Relaxed surfaces of Al7Hf2SiNa (P4/nmm)

Miller indices refer to the conventional cell with roughly a = 4.0 Å, c = 24.5 Å. A slab's termination, or an adsorbate's site, needn't be the most stable one. Unless it was free, the lattice is the bulk crystal's, which may come from another functional.

A (001) slab (14 Al, 4 Hf, 2 Na and 2 Si atoms), relaxed in r2SCAN:
22
Lattice="3.9907 0 0 0 3.9907 0 0 0 37.4387" pbc="T T F"
Na 0.998 0.998 7.541
Si 2.993 2.993 8.597
Al 2.993 0.998 10.222
Al 0.998 2.993 10.222
Hf 0.998 0.998 12.412
Al 2.993 2.993 12.403
Al 2.993 0.998 14.464
Al 0.998 2.993 14.464
Hf 0.998 0.998 16.496
Al 2.993 2.993 16.593
Al 2.993 0.998 18.719
Al 0.998 2.993 18.719
Al 0.998 0.998 20.846
Hf 2.993 2.993 20.942
Al 2.993 0.998 22.975
Al 0.998 2.993 22.975
Al 0.998 0.998 25.036
Hf 2.993 2.993 25.027
Al 2.993 0.998 27.217
Al 0.998 2.993 27.217
Si 0.998 0.998 28.841
Na 2.993 2.993 29.897

A (113) slab (56 Al, 16 Hf, 8 Na and 8 Si atoms), relaxed in r2SCAN with the first 34 atoms held:
88
Lattice="5.6437 0 0 2.8219 25.9197 0 0 0 25.5613" pbc="T T F"
Hf 5.644 21.518 10.776
Al 2.822 21.617 10.81
Hf 2.822 4.576 10.893
Al 5.644 4.583 10.895
Si 5.644 13.141 10.867
Al 4.233 19.137 11.446
Al 7.055 19.137 11.446
Al 1.411 2.174 11.555
Al 4.233 2.174 11.555
Si 5.644 8.171 12.135
Hf 2.822 16.735 12.109
Al 5.644 16.729 12.106
Al 5.644 25.614 12.191
Hf 2.822 25.714 12.226
Na 2.822 9.222 12.498
Al 4.233 14.205 12.727
Al 7.055 14.205 12.727
Al 4.233 23.155 12.834
Al 7.055 23.155 12.834
Al 1.411 6.185 12.941
Al 4.233 6.185 12.941
Na 5.644 11.168 13.171
Hf 2.822 20.596 13.443
Si 2.822 12.219 13.534
Al 5.644 20.695 13.477
Al 2.822 3.661 13.562
Hf 5.644 3.655 13.56
Al 4.233 18.216 14.113
Al 7.055 18.216 14.113
Al 1.411 1.252 14.222
Al 4.233 1.252 14.222
Si 2.822 7.249 14.802
Al 2.822 15.807 14.774
Hf 5.644 15.813 14.776
Na 5.644 14.711 7.367
Al 1.359 7.756 7.736
Al 4.285 7.756 7.736
Al 4.237 24.917 7.724
Al 7.05 24.917 7.724
Al 2.822 5.394 8.019
Al 5.644 22.513 7.969
Si 2.822 15.758 8.193
Hf 2.822 22.501 8.207
Hf 5.644 5.449 8.347
Al 4.26 20.104 8.534
Al 7.028 20.104 8.534
Al 1.42 3.055 8.656
Al 4.224 3.055 8.656
Si 2.822 9.177 9.156
Al 2.822 17.99 9.286
Al 5.644 0.721 9.363
Hf 5.644 17.722 9.457
Hf 2.822 0.726 9.567
Na 5.644 10.167 9.709
Al 4.278 15.166 10.179
Al 7.01 15.166 10.179
Al 4.227 24.045 10.238
Al 7.061 24.045 10.238
Al 1.441 7.06 10.307
Al 4.203 7.06 10.307
Na 2.822 12.125 10.357
Hf 5.644 24.804 14.825
Al 2.822 24.704 14.86
Na 5.644 8.271 15.307
Al 4.258 13.34 15.367
Al 7.029 13.34 15.367
Al 1.461 5.216 15.482
Al 4.183 5.216 15.482
Al 4.226 22.224 15.492
Al 7.061 22.224 15.492
Na 2.822 10.243 15.976
Hf 5.644 19.683 16.044
Hf 2.822 2.647 16.22
Al 2.822 19.802 16.337
Al 5.644 2.362 16.394
Si 5.644 11.247 16.536
Al 4.24 17.411 17.006
Al 7.048 17.411 17.006
Al 1.426 0.219 17.081
Al 4.218 0.219 17.081
Hf 2.822 14.999 17.333
Hf 2.822 23.728 17.436
Si 5.644 4.604 17.457
Al 5.644 23.715 17.559
Al 5.644 15.067 17.665
Al 1.457 12.694 17.944
Al 4.186 12.694 17.944
Na 2.822 5.696 18.267

A (101) slab (42 Al, 12 Hf, 6 Na and 6 Si atoms), relaxed in r2SCAN:
66
Lattice="3.9907 0 0 0 24.8212 0 0 0 27.5785" pbc="T T F"
Al 0.998 15.513 7.592
Hf 2.993 17.561 7.906
Al 0.998 19.591 8.13
Hf 2.993 21.592 8.558
Na 0.998 10.336 8.739
Al 0.998 23.695 8.925
Si 0.998 13.458 9.072
Al 2.993 0.84 9.175
Al 0.998 2.994 9.412
Al 2.993 15.073 9.414
Al 2.993 4.915 9.795
Al 0.998 17.203 9.828
Al 2.993 19.236 10.129
Al 0.998 7.099 10.247
Si 2.993 8.595 10.213
Al 0.998 21.303 10.486
Al 2.993 23.38 10.849
Na 2.993 12.071 10.932
Hf 0.998 0.745 11.204
Al 0.998 14.679 11.394
Al 2.993 2.7 11.492
Hf 0.998 4.7 11.811
Hf 2.993 16.881 11.819
Al 0.998 18.887 12.126
Al 2.993 6.899 12.169
Hf 2.993 20.858 12.446
Na 0.998 9.597 12.558
Al 0.998 23.056 12.81
Al 2.993 0.311 13.136
Si 0.998 12.772 13.157
Al 2.993 14.375 13.414
Al 0.998 2.404 13.468
Al 2.993 4.435 13.789
Al 0.998 16.537 13.79
Al 2.993 18.567 14.11
Al 0.998 6.596 14.164
Si 2.993 8.2 14.422
Al 0.998 20.66 14.442
Al 2.993 22.737 14.769
Na 2.993 11.374 15.02
Hf 0.998 0.113 15.132
Al 0.998 14.072 15.409
Al 2.993 2.085 15.453
Hf 0.998 4.091 15.759
Hf 2.993 16.271 15.768
Al 0.998 18.272 16.086
Al 2.993 6.292 16.185
Hf 2.993 20.226 16.374
Na 0.998 8.9 16.646
Al 0.998 22.413 16.73
Al 2.993 24.489 17.093
Al 2.993 13.872 17.331
Al 0.998 1.735 17.449
Si 0.998 12.376 17.365
Al 2.993 3.769 17.751
Al 0.998 16.057 17.783
Al 0.998 5.899 18.164
Al 2.993 17.978 18.166
Al 0.998 20.131 18.404
Si 2.993 7.513 18.506
Al 2.993 22.098 18.653
Na 2.993 10.635 18.84
Hf 0.998 24.201 19.02
Al 2.993 1.38 19.448
Hf 0.998 3.41 19.673
Al 2.993 5.459 19.987

A (113) slab (56 Al, 16 Hf, 8 Na and 8 Si atoms), relaxed in r2SCAN:
88
Lattice="5.6437 0 0 2.8219 25.9197 0 0 0 25.6685" pbc="T T F"
Na 5.654 14.528 7.318
Al 5.642 21.93 7.361
Al 1.362 7.681 7.875
Al 4.28 7.681 7.874
Si 2.829 15.748 7.991
Al 2.821 5.339 8.191
Hf 2.82 22.605 8.202
Al 5.645 24.286 8.168
Hf 5.643 5.39 8.517
Al 4.199 20.112 8.482
Al 7.085 20.111 8.482
Al 1.427 3.006 8.799
Al 4.216 3.006 8.8
Al 2.819 17.952 9.144
Si 2.821 9.124 9.267
Hf 5.641 17.702 9.293
Al 5.643 0.724 9.502
Na 5.644 10.112 9.737
Hf 2.821 0.746 9.779
Al 4.257 15.209 10.026
Al 7.035 15.211 10.025
Na 2.824 12.109 10.259
Al 4.162 24.157 10.313
Al 7.125 24.157 10.314
Al 1.432 7.028 10.462
Al 4.21 7.029 10.462
Si 5.647 13.154 10.587
Hf 5.643 21.623 10.621
Al 2.821 21.603 10.725
Al 5.643 4.531 11.093
Hf 2.821 4.551 11.078
Al 4.258 19.206 11.261
Al 7.027 19.206 11.261
Al 1.407 2.196 11.683
Al 4.236 2.196 11.684
Al 5.644 16.781 11.93
Hf 2.822 16.82 11.971
Si 5.643 8.183 12.273
Hf 2.822 25.766 12.345
Al 5.644 25.606 12.355
Na 2.822 9.207 12.555
Al 4.243 14.226 12.563
Al 7.048 14.226 12.563
Al 4.242 23.155 12.834
Al 7.046 23.155 12.835
Al 1.418 6.164 13.106
Al 4.223 6.164 13.105
Na 5.644 11.183 13.113
Hf 2.822 20.544 13.324
Al 5.644 20.703 13.313
Si 2.823 12.207 13.396
Al 2.821 3.609 13.738
Hf 5.643 3.57 13.697
Al 4.23 18.194 13.985
Al 7.059 18.194 13.985
Al 1.438 1.184 14.408
Al 4.208 1.184 14.408
Hf 5.645 15.839 14.59
Al 2.823 15.859 14.575
Al 2.823 24.706 14.944
Hf 5.644 24.687 15.047
Si 2.819 7.236 15.081
Al 4.256 13.361 15.207
Al 7.034 13.361 15.207
Na 5.642 8.281 15.409
Al 4.163 22.152 15.354
Al 7.126 22.152 15.355
Al 1.431 5.178 15.643
Al 4.208 5.181 15.642
Na 2.822 10.278 15.932
Hf 5.645 19.644 15.89
Al 2.823 19.666 16.167
Hf 2.825 2.687 16.375
Si 5.644 11.266 16.402
Al 5.646 2.438 16.525
Al 4.25 17.384 16.869
Al 7.039 17.384 16.869
Al 1.381 0.279 17.186
Al 4.267 0.278 17.187
Hf 2.823 15 17.152
Al 5.645 15.051 17.477
Al 5.643 22.023 17.501
Hf 2.824 23.705 17.467
Si 5.636 4.642 17.677
Al 1.46 12.708 17.794
Al 4.186 12.709 17.794
Al 5.645 24.379 18.308
Na 2.811 5.862 18.35

A (112) slab (56 Al, 16 Hf, 8 Na and 8 Si atoms), relaxed in r2SCAN:
88
Lattice="5.6437 0 0 0 25.14 0 0 0 25.537" pbc="T T F"
Na 0 13.555 6.817
Si 2.822 14.832 7.427
Al 1.361 19.234 7.532
Al 4.283 19.234 7.532
Al 2.822 0.393 7.739
Hf 0 0.571 7.952
Al 1.35 6.728 8.06
Al 4.293 6.728 8.06
Al 2.822 17.17 8.2
Hf 0 16.796 8.461
Al 2.822 4.478 8.649
Al 1.38 23.382 8.803
Al 4.264 23.382 8.803
Hf 0 4.485 8.966
Al 2.822 20.998 9.156
Si 2.822 8.248 9.385
Al 1.371 14.423 9.468
Al 4.273 14.423 9.468
Hf 0 20.887 9.471
Al 1.437 2.228 9.621
Al 4.206 2.228 9.621
Na 0 9.323 9.686
Na 2.822 11.354 10.021
Si 0 12.429 10.247
Al 1.397 18.545 10.229
Al 4.247 18.545 10.229
Al 1.425 6.309 10.712
Al 4.219 6.309 10.712
Al 0 24.995 10.654
Hf 2.822 25.137 10.7
Al 0 16.211 11.179
Hf 2.822 16.23 11.222
Al 1.423 22.64 11.424
Al 4.221 22.64 11.424
Al 0 3.892 11.623
Hf 2.822 3.868 11.573
Al 1.402 13.72 12.091
Al 4.242 13.72 12.091
Hf 2.822 20.139 12.086
Al 0 20.27 12.177
Si 0 7.628 12.419
Al 1.398 1.585 12.501
Al 4.246 1.585 12.501
Na 2.822 8.699 12.596
Na 0 10.74 12.941
Al 1.424 17.853 13.036
Al 4.22 17.853 13.036
Si 2.822 11.81 13.118
Al 1.42 5.718 13.446
Al 4.224 5.718 13.446
Al 2.822 24.309 13.36
Hf 0 24.44 13.451
Al 2.822 15.546 13.914
Hf 0 15.57 13.964
Al 1.399 21.939 14.113
Al 4.245 21.939 14.113
Hf 0 3.208 14.315
Al 2.822 3.228 14.358
Al 1.397 13.13 14.825
Al 4.247 13.13 14.825
Hf 0 19.441 14.837
Al 2.822 19.584 14.883
Al 1.425 0.894 15.308
Al 4.218 0.894 15.308
Si 2.822 7.01 15.29
Na 0 8.084 15.516
Na 2.822 10.115 15.851
Al 1.385 17.211 15.916
Al 4.259 17.211 15.916
Al 1.451 5.015 16.069
Al 4.193 5.015 16.069
Hf 2.822 23.692 16.066
Si 0 11.19 16.152
Al 0 23.58 16.381
Hf 2.822 14.954 16.571
Al 1.442 21.197 16.734
Al 4.202 21.197 16.734
Al 0 14.961 16.888
Hf 2.822 2.642 17.076
Al 0 2.268 17.337
Al 1.471 12.71 17.477
Al 4.172 12.71 17.477
Hf 2.822 18.867 17.585
Al 0 19.045 17.798
Al 1.461 0.204 18.005
Al 4.183 0.204 18.005
Si 0 4.607 18.11
Na 2.822 5.883 18.72

A (111) slab (56 Al, 16 Hf, 8 Na and 8 Si atoms), relaxed in r2SCAN with the first 35 atoms held:
88
Lattice="5.6437 0 0 2.8219 24.6603 0 0 0 25.9216" pbc="T T F"
Na 2.822 10.661 10.866
Al 4.233 24.014 10.984
Al 7.055 24.014 10.984
Na 5.644 12.707 11.101
Si 2.822 13.812 11.229
Al 1.411 3.577 11.47
Al 4.233 3.577 11.47
Al 2.822 17.583 11.663
Hf 5.644 17.59 11.664
Al 1.411 7.793 11.956
Al 4.233 7.793 11.956
Hf 5.644 21.648 12.131
Al 2.822 21.752 12.143
Al 2.822 1.294 12.627
Hf 5.644 1.398 12.639
Al 4.233 15.253 12.815
Al 7.055 15.253 12.815
Al 2.822 5.463 13.107
Hf 5.644 5.456 13.107
Al 4.233 19.469 13.301
Al 7.055 19.469 13.301
Si 2.822 9.234 13.542
Na 5.644 10.338 13.669
Al 4.233 23.692 13.787
Al 7.055 23.692 13.787
Na 2.822 12.384 13.905
Si 5.644 13.489 14.032
Al 1.411 3.254 14.273
Al 4.233 3.254 14.273
Hf 2.822 17.267 14.467
Al 5.644 17.26 14.466
Al 1.411 7.47 14.759
Al 4.233 7.47 14.759
Hf 2.822 21.325 14.935
Al 5.644 21.429 14.947
Al 2.822 5.216 6.954
Na 5.644 9.498 7.025
Si 2.822 7.612 7.367
Na 2.822 14.602 7.498
Hf 5.644 6.084 7.633
Al 4.19 20.104 7.653
Al 7.098 20.104 7.653
Si 5.644 15.718 8.033
Al 4.245 24.314 8.379
Al 7.042 24.314 8.379
Al 1.35 3.789 8.561
Al 4.293 3.789 8.561
Al 5.644 18.135 8.591
Hf 2.822 17.866 8.895
Al 5.644 22.011 9.06
Al 1.322 8.028 9.302
Al 4.322 8.028 9.302
Hf 2.822 21.993 9.34
Al 5.644 1.653 9.65
Hf 2.822 1.715 9.865
Al 4.197 15.626 10.123
Al 7.091 15.626 10.123
Hf 2.822 5.787 10.21
Al 5.644 5.706 10.314
Al 4.23 19.794 10.451
Al 7.057 19.794 10.451
Si 5.644 9.689 10.622
Hf 2.822 1.086 15.347
Al 5.644 0.986 15.416
Al 4.219 14.97 15.595
Al 7.068 14.97 15.595
Hf 2.822 5.053 15.902
Al 5.644 5.052 16.151
Al 4.213 19.205 16.254
Al 7.074 19.205 16.254
Si 5.644 8.921 16.546
Al 4.256 23.409 16.51
Al 7.032 23.409 16.51
Na 2.822 10.024 16.75
Na 5.644 12.061 16.941
Si 2.822 13.192 17.114
Al 1.385 2.873 17.235
Al 4.258 2.873 17.235
Hf 5.644 17 17.155
Al 1.457 7.046 17.392
Al 4.186 7.046 17.392
Al 2.822 17.046 17.445
Hf 5.644 21.179 17.689
Al 2.822 21.506 17.877
Hf 5.644 0.567 18.142
Al 2.822 0.714 18.284
Al 4.292 14.854 18.267
Al 6.995 14.854 18.267

A (112) slab (56 Al, 16 Hf, 8 Na and 8 Si atoms), relaxed in r2SCAN:
88
Lattice="5.6437 0 0 0 25.14 0 0 0 25.9994" pbc="T T F"
Al 2.822 4.985 7.003
Si 2.822 7.287 7.748
Hf 5.643 5.805 7.808
Al 2.822 21.396 7.758
Al 2.822 23.844 8.23
Al 1.349 3.385 8.435
Al 4.294 3.385 8.435
Na 0 10.252 8.4
Al 1.461 15.629 8.391
Al 4.183 15.629 8.391
Hf 0 22.144 8.477
Na 2.822 12.796 8.961
Si 0 13.669 8.991
Al 1.355 19.705 9.055
Al 4.289 19.705 9.055
Al 0 1.171 9.31
Hf 2.822 1.242 9.594
Al 1.311 7.568 9.658
Al 4.332 7.568 9.658
Al 0 17.449 9.848
Hf 2.822 17.422 10.117
Hf 2.822 5.224 10.297
Al 0 5.141 10.424
Al 1.352 23.944 10.394
Al 4.292 23.944 10.395
Al 1.39 14.986 11
Al 4.254 14.986 11
Hf 2.822 21.442 10.988
Al 0 21.461 11.097
Si 0 9.024 11.222
Al 1.413 2.922 11.308
Al 4.23 2.922 11.308
Na 2.822 9.956 11.497
Na 0 12.025 11.72
Al 1.415 19.113 11.879
Al 4.229 19.113 11.879
Si 2.822 13.074 11.97
Hf 0 0.641 12.211
Al 2.822 0.514 12.251
Al 1.408 6.964 12.279
Al 4.236 6.964 12.279
Hf 0 16.788 12.802
Al 2.822 16.756 12.855
Al 1.426 23.24 13
Al 4.218 23.239 13
Al 2.822 4.583 13.144
Hf 0 4.551 13.198
Al 1.408 14.375 13.72
Al 4.236 14.375 13.72
Al 2.822 20.825 13.748
Hf 0 20.698 13.788
Si 2.822 8.265 14.029
Al 1.415 2.226 14.12
Al 4.229 2.226 14.12
Na 0 9.314 14.279
Na 2.821 11.383 14.502
Al 1.413 18.417 14.691
Al 4.23 18.417 14.691
Si 0 12.315 14.777
Al 0 25.018 14.902
Al 1.39 6.353 15
Al 4.254 6.353 15
Hf 2.822 25.037 15.012
Al 0 16.198 15.576
Al 1.352 22.535 15.605
Al 4.292 22.535 15.605
Hf 2.822 16.115 15.703
Hf 2.822 3.917 15.882
Al 0 3.89 16.152
Al 1.312 13.771 16.341
Al 4.333 13.771 16.342
Hf 2.822 20.097 16.406
Al 0 20.168 16.689
Al 1.355 1.634 16.944
Al 4.289 1.634 16.944
Si 0 7.67 17.009
Na 2.822 8.543 17.038
Hf 0 24.335 17.522
Al 1.461 5.71 17.609
Al 4.183 5.71 17.609
Na 0 11.087 17.599
Al 1.349 17.954 17.564
Al 4.295 17.954 17.564
Al 2.822 22.635 17.77
Hf 0.001 15.534 18.191
Al 2.822 25.083 18.241
Si 2.822 14.052 18.251
Al 2.822 16.354 18.997

A (100) slab (42 Al, 12 Hf, 6 Na and 6 Si atoms), relaxed in r2SCAN:
66
Lattice="3.9907 0 0 0 24.4983 0 0 0 24.9768" pbc="T T F"
Na 0.998 13.126 7.276
Al 2.993 4.209 7.428
Si 0.998 9.85 7.409
Al 2.993 16.259 7.426
Hf 0.998 18.338 7.447
Al 2.993 20.382 7.371
Al 0.998 2.065 7.518
Al 0.998 6.208 7.529
Hf 0.998 22.43 7.502
Al 2.993 0.073 7.562
Al 2.993 8.383 7.652
Si 2.993 14.438 9.226
Al 0.998 16.102 9.309
Na 2.993 11.146 9.424
Al 2.993 18.267 9.398
Al 0.998 20.324 9.401
Al 0.998 0.042 9.509
Hf 2.993 2.255 9.549
Al 0.998 4.221 9.533
Al 2.993 22.428 9.45
Hf 2.993 6.221 9.556
Al 0.998 8.445 9.57
Na 0.998 13.296 11.366
Al 2.993 16.002 11.368
Hf 0.998 18.233 11.413
Al 2.993 20.275 11.426
Al 2.993 0.011 11.497
Al 0.998 2.117 11.52
Al 2.993 4.234 11.545
Al 0.998 6.297 11.55
Hf 0.998 22.279 11.453
Al 2.993 8.463 11.564
Si 0.998 10.095 11.571
Si 2.993 14.403 13.406
Al 0.998 16.035 13.413
Al 2.993 18.201 13.427
Al 0.998 20.265 13.432
Hf 2.993 2.22 13.524
Al 2.993 22.382 13.456
Al 0.998 24.487 13.48
Al 0.998 4.223 13.55
Hf 2.993 6.265 13.564
Al 0.998 8.497 13.609
Na 2.993 11.202 13.611
Al 2.993 16.053 15.407
Hf 0.998 18.277 15.421
Al 2.993 20.277 15.444
Hf 0.998 22.243 15.428
Al 0.998 2.071 15.526
Al 2.993 24.457 15.468
Al 2.993 4.175 15.576
Al 0.998 6.231 15.578
Na 0.998 13.353 15.553
Al 2.993 8.396 15.667
Si 0.998 10.06 15.751
Al 0.998 16.115 17.324
Al 2.993 18.29 17.447
Al 0.998 24.425 17.415
Hf 2.993 2.068 17.475
Hf 2.993 6.16 17.53
Al 0.998 20.29 17.549
Al 2.993 22.433 17.458
Al 0.998 4.116 17.606
Al 0.998 8.239 17.551
Si 2.993 14.649 17.568
Na 2.993 11.372 17.701

A (102) slab (42 Al, 12 Hf, 6 Na and 6 Si atoms), relaxed in r2SCAN:
66
Lattice="3.9907 0 0 0 25.7657 0 0 0 25.9542" pbc="T T F"
Al 0.998 14.478 7.529
Al 0.998 1.955 7.657
Al 0.998 21.554 7.746
Na 0.998 9.148 7.901
Hf 2.993 16.461 8.159
Al 2.993 3.764 8.345
Al 2.993 23.095 8.348
Al 0.998 18.418 8.622
Si 0.998 12.211 8.674
Hf 0.998 25.096 8.924
Al 0.998 5.765 9.075
Si 2.993 7.245 9.171
Al 2.993 13.748 9.264
Hf 2.993 20.319 9.419
Al 2.993 1.269 9.522
Al 0.998 15.803 10.004
Hf 0.998 3.215 10.326
Na 2.993 10.53 10.295
Al 0.998 22.396 10.265
Al 2.993 17.758 10.616
Al 2.993 24.452 10.834
Al 2.993 5.313 10.942
Al 0.998 13.054 11.148
Al 0.998 19.733 11.305
Al 0.998 0.644 11.474
Na 0.998 7.863 11.654
Hf 2.993 15.178 11.918
Al 2.993 21.754 12.045
Al 2.993 2.577 12.165
Al 0.998 17.103 12.544
Si 0.998 10.881 12.582
Hf 0.998 23.884 12.773
Al 0.998 4.688 12.866
Al 2.993 12.425 13.088
Hf 2.993 18.994 13.181
Al 2.993 0.009 13.41
Si 2.993 6.231 13.372
Al 0.998 14.535 13.79
Al 0.998 21.124 13.91
Hf 0.998 1.934 14.036
Na 2.993 9.249 14.3
Al 2.993 16.468 14.48
Al 2.993 23.145 14.649
Al 2.993 4.058 14.806
Al 0.998 11.799 15.012
Al 0.998 18.426 15.12
Al 0.998 25.12 15.338
Hf 2.993 13.897 15.628
Na 0.998 6.582 15.659
Al 2.993 20.481 15.689
Al 2.993 1.309 15.951
Al 0.998 15.844 16.432
Hf 0.998 22.559 16.535
Al 0.998 3.364 16.69
Si 0.998 9.867 16.783
Al 2.993 11.347 16.88
Hf 2.993 17.782 17.03
Si 2.993 4.901 17.28
Al 2.993 24.46 17.332
Al 0.998 13.348 17.609
Al 0.998 19.783 17.606
Hf 0.998 0.651 17.796
Na 2.993 7.964 18.053
Al 2.993 21.324 18.209
Al 2.993 15.157 18.297
Al 2.993 2.634 18.425
